Relaxed structures from a DFT study of these cases:
- the reaction C3H9Si* + H2O → C3H10OSi + H* at a full inhibitor layer of hexamethyldisilazane (bound by SiMe3(NHSiMe3) + H* → SiC3H9* + SiC3H11N; 2.5 per nm²) on amorphous HfO2 with 6.7 OH per nm²
- the reaction C3H9OSi* + H2O → C3H10OSi + OH* at a full inhibitor layer of hexamethyldisilazane (bound by SiMe3(NHSiMe3) + H* → SiC3H9* + SiC3H11N; 2.5 per nm²) on amorphous HfO2 with 6.7 OH per nm²
- H2O adsorbed on a full inhibitor layer of hexamethyldisilazane (bound by SiMe3(NHSiMe3) + H* → SiC3H9* + SiC3H11N; 2.5 per nm²) on amorphous HfO2 with 6.7 OH per nm²

They can include metastable forms and reference structures, such as a clean host or a free molecule. Learned potentials proposed many of the starting structures, and made any amorphous part.

A slab (C9H40Hf28O64Si3), relaxed in r2SCAN+rVV10 with the first 49 atoms held:
144
Lattice="11.0452 0 0 -0.3012 10.8186 0 0 0 32.5" pbc="T T F"
H 3.936 6.808 6
O 4.147 7.473 6.655
H 0.503 1.544 7.021
H 2.618 3.776 7.005
O 1.034 0.885 7.479
O 1.971 3.436 7.627
H 6.892 8.544 7.691
O 1.544 9.102 7.869
O 9.528 8.735 8.066
Hf 3.057 7.979 8.209
H 4.377 10.627 8.22
O 2.018 6.307 8.3
O 4.565 9.685 8.312
O 6.901 8.257 8.61
Hf -0.088 9.996 8.559
O 10.165 4.413 8.75
Hf 2.333 1.742 8.914
O 4.261 1.958 8.916
Hf 1.026 4.792 8.981
H 6.879 6.044 8.958
O 9.872 0.572 9.287
O 6.962 5.309 9.578
O 7.571 2.533 9.751
Hf 8.725 8.243 9.782
O 1.72 0.124 9.932
Hf 5.617 9.168 10.042
O 1.548 3.061 10.13
Hf 8.717 4.309 10.109
O 3.958 7.954 10.117
Hf 5.618 2.347 10.356
O 9.403 6.454 10.389
O 10.53 9.066 10.431
O 5.564 0.263 10.567
Hf 8.797 1.012 10.78
O 7.66 9.826 10.836
O 0.983 5.385 10.872
O 5.046 4.194 10.951
O 6.887 7.56 10.973
O 9.74 2.813 11.216
Hf 6.206 5.764 11.69
O 1.466 8.172 11.661
Hf 0.733 10.249 11.7
Hf -0.152 6.857 11.828
Hf 0.517 3.438 11.92
O 7.726 4.499 11.956
O 4.279 2.079 12.061
O 6.846 1.814 12.203
Hf 3.387 7.977 12.179
O 5.192 9.052 12.168
O 9.969 0.188 12.258
O 1 1.494 12.349
O 4.174 6.128 12.349
Hf 5.176 0.304 12.65
O 10.273 5.045 12.59
O 2.788 10.199 12.573
Hf 4.034 3.95 12.81
O 9.401 8.117 12.823
Hf 7.373 8.669 12.765
O 2.063 4.028 13.144
O 6.773 6.863 13.465
O 6.724 10.454 13.493
Hf 7.468 3.155 13.569
O 5.801 4.332 13.597
O 0.444 9.915 13.729
O 0.407 6.867 13.901
Hf 10.774 1.073 13.986
O -0.059 3.16 14.19
O 3.003 8.109 14.248
O 8.847 1.766 14.319
O 4.509 0.019 14.561
Hf 10.253 5.153 14.574
O 3.843 2.775 14.774
Hf 10.156 8.624 14.762
Hf 2.259 10.097 14.753
O 6.475 1.889 14.916
O 8.294 4.688 14.893
H 5.637 5.086 14.891
O 7.876 8.729 14.939
O 1.541 1.23 15.071
Hf 1.87 3.343 15.098
Hf 7.87 0.177 15.166
O 3.189 5.212 15.155
Hf 7.506 6.671 15.42
Hf 1.901 6.822 15.368
O 9.586 10.528 15.368
O 9.536 6.839 15.592
O 0.755 5.029 15.816
O 5.746 5.526 15.804
Hf 4.831 1.497 15.932
O 0.98 8.647 15.86
O 3.377 0.04 16.688
H 7.984 3.963 16.657
O 6.608 0.23 16.825
Hf 4.174 4.891 16.935
H 10.454 2.944 17.151
O 2.574 3.418 17.153
O 2.891 6.625 17.217
H 0.155 1.335 17.274
O 5.207 3.055 17.319
H 2.723 0.224 17.37
O 7.297 6.915 17.38
H 6.154 3.263 17.529
O 7.779 3.895 17.609
C -0.018 2.277 17.8
H 7.701 4.829 17.867
H 6.49 6.706 17.868
H 8.371 8.869 17.931
H 2.925 7.16 18.013
H 9.072 10.503 18.084
H 5.226 8.501 18.218
Si 1.563 3.046 18.432
Si 6.605 10.557 18.395
C 8.313 9.817 18.471
H 10.383 2.067 18.661
H 0.642 5.305 18.704
O 4.889 5.581 18.667
C 5.267 9.364 18.886
H 4.294 9.862 18.852
H 7.553 1.984 19.243
H 2.181 0.767 19.266
C 1.182 4.613 19.354
C 6.831 1.214 19.526
H 5.841 1.672 19.512
C 2.432 1.799 19.529
H 3.517 1.91 19.481
H 8.572 9.609 19.514
H 2.091 5.112 19.694
H 5.429 9.007 19.904
H 7.082 7.336 20.05
H 0.563 4.412 20.233
H 7.599 5.671 20.268
Si 5.127 5.771 20.281
H 3.568 7.747 20.329
H 7.04 0.907 20.555
H 2.134 1.928 20.573
C 6.857 6.411 20.582
H 5.704 3.42 20.843
H 3.969 3.701 21.029
C 3.841 6.935 21.005
C 4.957 4.143 21.174
H 2.928 6.4 21.274
H 7.009 6.588 21.651
H 4.221 7.397 21.92
H 5.092 4.292 22.25

A slab (C9H40Hf28O64Si3), relaxed in r2SCAN+rVV10 with the first 49 atoms held:
144
Lattice="11.0452 0 0 -0.3012 10.8186 0 0 0 32.5" pbc="T T F"
H 3.936 6.808 6
O 4.147 7.473 6.655
H 0.503 1.544 7.021
H 2.618 3.776 7.005
O 1.034 0.885 7.479
O 1.971 3.436 7.627
H 6.892 8.544 7.691
O 1.544 9.102 7.869
O 9.528 8.735 8.066
Hf 3.057 7.979 8.209
H 4.377 10.627 8.22
O 2.018 6.307 8.3
O 4.565 9.685 8.312
O 6.901 8.257 8.61
Hf -0.088 9.996 8.559
O 10.165 4.413 8.75
Hf 2.333 1.742 8.914
O 4.261 1.958 8.916
Hf 1.026 4.792 8.981
H 6.879 6.044 8.958
O 9.872 0.572 9.287
O 6.962 5.309 9.578
O 7.571 2.533 9.751
Hf 8.725 8.243 9.782
O 1.72 0.124 9.932
Hf 5.617 9.168 10.042
O 1.548 3.061 10.13
Hf 8.717 4.309 10.109
O 3.958 7.954 10.117
Hf 5.618 2.347 10.356
O 9.403 6.454 10.389
O 10.53 9.066 10.431
O 5.564 0.263 10.567
Hf 8.797 1.012 10.78
O 7.66 9.826 10.836
O 0.983 5.385 10.872
O 5.046 4.194 10.951
O 6.887 7.56 10.973
O 9.74 2.813 11.216
Hf 6.206 5.764 11.69
O 1.466 8.172 11.661
Hf 0.733 10.249 11.7
Hf -0.152 6.857 11.828
Hf 0.517 3.438 11.92
O 7.726 4.499 11.956
O 4.279 2.079 12.061
O 6.846 1.814 12.203
Hf 3.387 7.977 12.179
O 5.192 9.052 12.168
O 9.969 0.189 12.258
O 1 1.495 12.349
O 4.174 6.128 12.349
Hf 5.178 0.305 12.65
O 10.273 5.044 12.59
O 2.787 10.199 12.573
Hf 4.034 3.95 12.811
O 9.401 8.117 12.824
Hf 7.373 8.668 12.766
O 2.062 4.028 13.145
O 6.775 6.862 13.466
O 6.727 10.454 13.491
Hf 7.467 3.156 13.569
O 5.8 4.333 13.598
O 0.443 9.916 13.729
O 0.408 6.865 13.901
Hf 10.773 1.073 13.986
O -0.059 3.161 14.191
O 3.003 8.109 14.248
O 8.847 1.768 14.319
O 4.51 0.017 14.561
Hf 10.254 5.153 14.574
O 3.842 2.774 14.773
Hf 10.157 8.625 14.763
Hf 2.259 10.097 14.75
O 6.474 1.887 14.911
O 8.294 4.688 14.893
H 5.634 5.094 14.893
O 7.874 8.727 14.941
O 1.539 1.23 15.074
Hf 1.87 3.342 15.099
Hf 7.869 0.179 15.164
O 3.188 5.21 15.157
Hf 7.508 6.671 15.422
Hf 1.902 6.822 15.368
O 9.584 10.529 15.367
O 9.538 6.84 15.592
O 0.755 5.028 15.818
O 5.744 5.533 15.806
Hf 4.831 1.497 15.93
O 0.98 8.647 15.859
H 7.989 3.956 16.646
O 3.372 0.044 16.686
O 6.605 0.23 16.82
Hf 4.174 4.892 16.936
H 10.474 2.925 17.166
O 2.58 3.415 17.155
O 2.895 6.631 17.214
H 0.177 1.319 17.305
O 5.214 3.059 17.309
H 2.707 0.244 17.351
O 7.309 6.902 17.387
H 6.162 3.264 17.517
O 7.789 3.884 17.599
C 0.003 2.265 17.824
H 7.72 4.818 17.862
H 6.504 6.698 17.878
H 8.384 8.889 17.911
H 2.929 7.168 18.008
H 9.068 10.525 18.096
H 5.248 8.481 18.186
Si 1.581 3.046 18.444
Si 6.599 10.551 18.389
C 8.313 9.826 18.467
H 10.403 2.062 18.685
H 0.679 5.317 18.707
O 4.867 5.564 18.684
H 4.293 9.828 18.815
C 5.271 9.34 18.86
H 2.355 0.788 19.235
H 7.51 1.983 19.251
C 1.201 4.616 19.363
C 6.796 1.203 19.525
H 5.799 1.646 19.502
H 8.566 9.602 19.508
C 2.468 1.828 19.555
H 3.535 2.052 19.611
H 2.111 5.103 19.721
H 5.423 8.979 19.878
H 7.086 7.29 20.04
H 0.566 4.418 20.23
H 7.56 5.62 20.313
Si 5.093 5.777 20.296
H 3.538 7.762 20.295
H 6.999 0.895 20.555
H 2.067 1.879 20.572
C 6.834 6.387 20.598
H 5.557 3.396 20.871
C 3.822 6.975 20.994
H 3.856 3.797 21.149
C 4.878 4.174 21.226
H 2.912 6.451 21.297
H 6.98 6.592 21.662
H 4.215 7.47 21.887
H 5.085 4.335 22.288

A slab (C9H38Hf28O63Si3), relaxed in r2SCAN+rVV10 with the first 49 atoms held:
141
Lattice="11.0452 0 0 -0.3012 10.8186 0 0 0 32.5" pbc="T T F"
H 3.936 6.808 6
O 4.147 7.473 6.655
H 0.503 1.544 7.021
H 2.618 3.776 7.005
O 1.034 0.885 7.479
O 1.971 3.436 7.627
H 6.892 8.544 7.691
O 1.544 9.102 7.869
O 9.528 8.735 8.066
Hf 3.057 7.979 8.209
H 4.377 10.627 8.22
O 2.018 6.307 8.3
O 4.565 9.685 8.312
O 6.901 8.257 8.61
Hf -0.088 9.996 8.559
O 10.165 4.413 8.75
Hf 2.333 1.742 8.914
O 4.261 1.958 8.916
Hf 1.026 4.792 8.981
H 6.879 6.044 8.958
O 9.872 0.572 9.287
O 6.962 5.309 9.578
O 7.571 2.533 9.751
Hf 8.725 8.243 9.782
O 1.72 0.124 9.932
Hf 5.617 9.168 10.042
O 1.548 3.061 10.13
Hf 8.717 4.309 10.109
O 3.958 7.954 10.117
Hf 5.618 2.347 10.356
O 9.403 6.454 10.389
O 10.53 9.066 10.431
O 5.564 0.263 10.567
Hf 8.797 1.012 10.78
O 7.66 9.826 10.836
O 0.983 5.385 10.872
O 5.046 4.194 10.951
O 6.887 7.56 10.973
O 9.74 2.813 11.216
Hf 6.206 5.764 11.69
O 1.466 8.172 11.661
Hf 0.733 10.249 11.7
Hf -0.152 6.857 11.828
Hf 0.517 3.438 11.92
O 7.726 4.499 11.956
O 4.279 2.079 12.061
O 6.846 1.814 12.203
Hf 3.387 7.977 12.179
O 5.192 9.052 12.168
O 9.965 0.184 12.262
O 0.998 1.493 12.35
O 4.173 6.123 12.345
Hf 5.182 0.306 12.646
O 10.282 5.044 12.592
O 2.785 10.195 12.572
Hf 4.038 3.955 12.809
O 9.4 8.105 12.806
Hf 7.375 8.681 12.759
O 2.068 4.014 13.151
O 6.741 6.883 13.475
O 6.718 10.459 13.486
Hf 7.479 3.151 13.581
O 5.803 4.318 13.601
O 0.439 9.911 13.731
O 0.387 6.876 13.914
Hf 10.777 1.069 13.99
O -0.064 3.16 14.197
O 2.994 8.102 14.244
O 8.849 1.75 14.317
O 4.505 0.001 14.558
Hf 10.234 5.157 14.576
O 3.852 2.788 14.829
O 8.288 4.7 14.844
Hf 10.139 8.611 14.754
Hf 2.25 10.079 14.754
O 6.469 1.874 14.908
O 7.915 8.751 14.885
H 5.729 4.909 14.953
O 1.545 1.234 15.077
Hf 1.862 3.344 15.103
Hf 7.887 0.158 15.161
O 3.2 5.223 15.153
Hf 7.461 6.661 15.398
Hf 1.894 6.821 15.374
O 9.604 10.531 15.385
O 9.497 6.84 15.613
O 0.75 5.034 15.817
Hf 4.836 1.458 15.92
O 5.828 5.349 15.873
O 0.982 8.642 15.866
O 3.382 0.001 16.686
O 6.667 0.262 16.85
Hf 4.163 4.866 16.928
H 10.399 2.998 17.25
O 2.533 3.443 17.165
O 2.909 6.613 17.215
O 6.924 7.367 17.165
H 0.128 1.401 17.272
H 2.738 0.167 17.381
O 5.112 2.963 17.411
H 6.343 6.861 17.746
H 5.986 3.074 17.799
C -0.045 2.311 17.853
H 2.939 7.136 18.018
H 8.353 8.902 18.014
H 9.199 10.47 18.031
Si 6.759 10.74 18.436
Si 1.544 3.088 18.458
C 8.407 9.879 18.499
H 5.227 8.841 18.572
H 10.398 2.034 18.724
H 0.643 5.361 18.723
O 4.875 5.527 18.673
H 7.829 2.269 18.826
C 5.372 9.746 19.165
H 4.44 10.317 19.151
H 2.261 0.829 19.271
C 7.213 1.542 19.368
C 1.171 4.661 19.375
H 8.696 9.72 19.543
C 2.432 1.868 19.567
H 3.51 2.047 19.567
H 6.237 1.988 19.57
H 2.088 5.146 19.715
H 7.011 7.468 19.922
H 7.598 5.823 20.12
H 3.674 7.905 20.208
H 5.577 9.459 20.199
H 7.696 1.377 20.336
H 0.551 4.47 20.254
Si 5.128 5.857 20.257
C 6.853 6.541 20.475
H 2.079 1.955 20.599
C 3.85 7.075 20.895
H 5.728 3.564 21.03
H 2.892 6.59 21.094
H 3.986 3.837 21.153
C 4.965 4.303 21.284
H 7.057 6.736 21.531
H 4.188 7.513 21.838
H 5.076 4.539 22.346

A slab (C6H30Hf28O63Si2), relaxed in r2SCAN+rVV10 with the first 49 atoms held:
129
Lattice="11.0452 0 0 -0.3012 10.8186 0 0 0 32.5" pbc="T T F"
H 3.936 6.808 6
O 4.147 7.473 6.655
H 0.503 1.544 7.021
H 2.618 3.776 7.005
O 1.034 0.885 7.479
O 1.971 3.436 7.627
H 6.892 8.544 7.691
O 1.544 9.102 7.869
O 9.528 8.735 8.066
Hf 3.057 7.979 8.209
H 4.377 10.627 8.22
O 2.018 6.307 8.3
O 4.565 9.685 8.312
O 6.901 8.257 8.61
Hf -0.088 9.996 8.559
O 10.165 4.413 8.75
Hf 2.333 1.742 8.914
O 4.261 1.958 8.916
Hf 1.026 4.792 8.981
H 6.879 6.044 8.958
O 9.872 0.572 9.287
O 6.962 5.309 9.578
O 7.571 2.533 9.751
Hf 8.725 8.243 9.782
O 1.72 0.124 9.932
Hf 5.617 9.168 10.042
O 1.548 3.061 10.13
Hf 8.717 4.309 10.109
O 3.958 7.954 10.117
Hf 5.618 2.347 10.356
O 9.403 6.454 10.389
O 10.53 9.066 10.431
O 5.564 0.263 10.567
Hf 8.797 1.012 10.78
O 7.66 9.826 10.836
O 0.983 5.385 10.872
O 5.046 4.194 10.951
O 6.887 7.56 10.973
O 9.74 2.813 11.216
Hf 6.206 5.764 11.69
O 1.466 8.172 11.661
Hf 0.733 10.249 11.7
Hf -0.152 6.857 11.828
Hf 0.517 3.438 11.92
O 7.726 4.499 11.956
O 4.279 2.079 12.061
O 6.846 1.814 12.203
Hf 3.387 7.977 12.179
O 5.192 9.052 12.168
O 9.962 0.184 12.264
O 0.992 1.491 12.349
O 4.171 6.123 12.343
Hf 5.182 0.306 12.643
O 10.285 5.044 12.594
O 2.785 10.197 12.57
Hf 4.034 3.959 12.805
O 9.401 8.106 12.811
Hf 7.374 8.677 12.763
O 2.066 3.995 13.147
O 6.747 6.88 13.473
O 6.714 10.456 13.5
Hf 7.488 3.15 13.58
O 5.808 4.313 13.581
O 0.439 9.915 13.731
O 0.398 6.875 13.911
Hf 10.774 1.068 13.991
O -0.067 3.159 14.203
O 2.998 8.112 14.244
O 8.847 1.745 14.32
O 4.498 0.025 14.556
Hf 10.245 5.157 14.579
O 3.865 2.811 14.842
O 8.301 4.699 14.84
Hf 10.143 8.615 14.758
Hf 2.25 10.086 14.751
O 6.478 1.885 14.933
H 5.748 4.928 14.878
O 7.911 8.747 14.898
O 1.549 1.239 15.073
Hf 1.863 3.343 15.102
O 3.195 5.236 15.097
Hf 7.88 0.157 15.173
Hf 7.482 6.661 15.41
Hf 1.9 6.83 15.375
O 9.599 10.531 15.388
O 9.518 6.841 15.615
O 0.762 5.032 15.824
O 5.839 5.363 15.808
Hf 4.834 1.462 15.93
O 0.985 8.651 15.864
O 3.374 0.006 16.69
O 6.616 0.228 16.846
Hf 4.189 4.861 16.85
O 2.578 3.449 17.156
O 2.979 6.624 17.172
O 7.003 7.253 17.221
H 10.529 2.833 17.284
H 2.719 0.142 17.38
O 5.182 3 17.4
H 0.331 1.29 17.456
H 6.115 3.1 17.619
H 6.323 6.849 17.779
C 0.103 2.233 17.961
H 3.086 7.109 17.994
H 8.375 8.898 17.95
H 5.052 8.682 18.142
H 9.074 10.53 18.132
Si 6.604 10.558 18.421
Si 1.632 3.168 18.499
C 8.317 9.834 18.507
H 0.614 5.413 18.589
O 4.872 5.646 18.586
H 10.534 2.004 18.837
C 5.253 9.391 18.946
H 7.61 2.003 19.194
H 5.443 5.138 19.167
H 4.331 9.932 19.167
H 3.011 1.221 19.27
C 1.15 4.777 19.297
C 6.877 1.258 19.522
H 8.569 9.613 19.548
H 5.894 1.73 19.56
C 2.64 2.155 19.701
H 2.028 5.323 19.653
H 5.537 8.821 19.834
H 3.512 2.725 20.03
H 0.499 4.596 20.156
H 7.147 0.973 20.543
H 2.054 1.9 20.588

A slab (C6H30Hf28O63Si2), relaxed in r2SCAN+rVV10 with the first 49 atoms held:
129
Lattice="11.0452 0 0 -0.3012 10.8186 0 0 0 32.5" pbc="T T F"
H 3.936 6.808 6
O 4.146 7.474 6.655
H 0.503 1.544 7.021
H 2.618 3.776 7.005
O 1.034 0.885 7.479
O 1.971 3.436 7.627
H 6.892 8.544 7.691
O 1.544 9.102 7.87
O 9.528 8.735 8.066
Hf 3.057 7.979 8.209
H 4.377 10.627 8.22
O 2.018 6.307 8.3
O 4.565 9.685 8.312
O 6.901 8.256 8.61
Hf -0.088 9.996 8.558
O 10.165 4.413 8.75
Hf 2.333 1.742 8.914
O 4.261 1.958 8.916
Hf 1.026 4.792 8.981
H 6.879 6.044 8.958
O 9.872 0.572 9.287
O 6.962 5.309 9.578
O 7.57 2.533 9.751
Hf 8.725 8.243 9.782
O 1.72 0.124 9.932
Hf 5.617 9.168 10.042
O 1.548 3.061 10.13
Hf 8.717 4.309 10.109
O 3.958 7.954 10.117
Hf 5.618 2.347 10.356
O 9.403 6.454 10.39
O 10.53 9.066 10.431
O 5.564 0.263 10.567
Hf 8.797 1.012 10.78
O 7.66 9.826 10.836
O 0.983 5.385 10.872
O 5.046 4.194 10.951
O 6.887 7.56 10.973
O 9.74 2.813 11.216
Hf 6.206 5.764 11.69
O 1.466 8.172 11.661
Hf 0.732 10.249 11.7
Hf -0.152 6.857 11.828
Hf 0.517 3.438 11.92
O 7.726 4.499 11.956
O 4.279 2.08 12.061
O 6.846 1.814 12.203
Hf 3.387 7.977 12.179
O 5.192 9.052 12.168
O 9.967 0.186 12.261
O 4.169 6.123 12.345
O 0.997 1.494 12.353
Hf 5.182 0.305 12.645
O 10.281 5.042 12.587
O 2.785 10.199 12.571
Hf 4.033 3.956 12.804
O 9.399 8.11 12.814
Hf 7.372 8.67 12.765
O 2.064 4.009 13.154
O 6.748 6.874 13.469
O 6.719 10.453 13.497
Hf 7.481 3.152 13.582
O 5.801 4.312 13.589
O 0.439 9.916 13.732
O 0.4 6.873 13.899
Hf 10.774 1.07 13.991
O -0.066 3.159 14.202
O 3.001 8.114 14.243
O 8.846 1.746 14.316
O 4.5 0.019 14.558
Hf 10.244 5.154 14.571
O 3.856 2.802 14.841
O 8.297 4.703 14.839
Hf 10.143 8.617 14.757
Hf 2.251 10.089 14.751
O 6.481 1.877 14.931
H 5.713 4.964 14.893
O 7.9 8.735 14.913
O 1.543 1.237 15.082
Hf 1.863 3.347 15.111
O 3.196 5.236 15.133
Hf 7.874 0.159 15.171
Hf 7.497 6.648 15.411
Hf 1.895 6.826 15.359
O 9.592 10.529 15.386
O 9.531 6.839 15.601
O 0.754 5.036 15.816
O 5.813 5.403 15.815
Hf 4.837 1.467 15.931
O 0.984 8.647 15.862
O 3.368 0.019 16.696
O 6.593 0.198 16.837
Hf 4.182 4.885 16.893
O 2.541 3.485 17.167
O 2.931 6.643 17.192
H 10.506 2.795 17.3
O 7.119 7.159 17.276
H 2.69 0.208 17.351
O 5.128 2.994 17.394
H 0.342 1.274 17.483
H 6.527 6.633 17.83
H 5.958 3.097 17.871
H 8.396 8.918 17.945
C 0.095 2.216 17.981
H 2.927 7.226 17.953
H 5.143 8.504 18.008
H 9.009 10.574 18.205
Si 6.536 10.482 18.401
Si 1.605 3.185 18.51
C 8.274 9.831 18.53
H 0.54 5.411 18.594
O 4.953 5.525 18.619
C 5.228 9.219 18.827
H 10.533 1.982 18.861
H 4.259 9.7 18.982
H 4.792 6.296 19.163
H 3.007 1.265 19.296
H 7.39 1.913 19.32
C 1.088 4.788 19.303
C 6.67 1.123 19.56
H 5.667 1.555 19.553
H 8.502 9.582 19.57
C 2.63 2.2 19.719
H 1.956 5.35 19.657
H 5.503 8.681 19.739
H 3.498 2.786 20.033
H 0.443 4.599 20.166
H 6.88 0.806 20.586
H 2.051 1.951 20.612
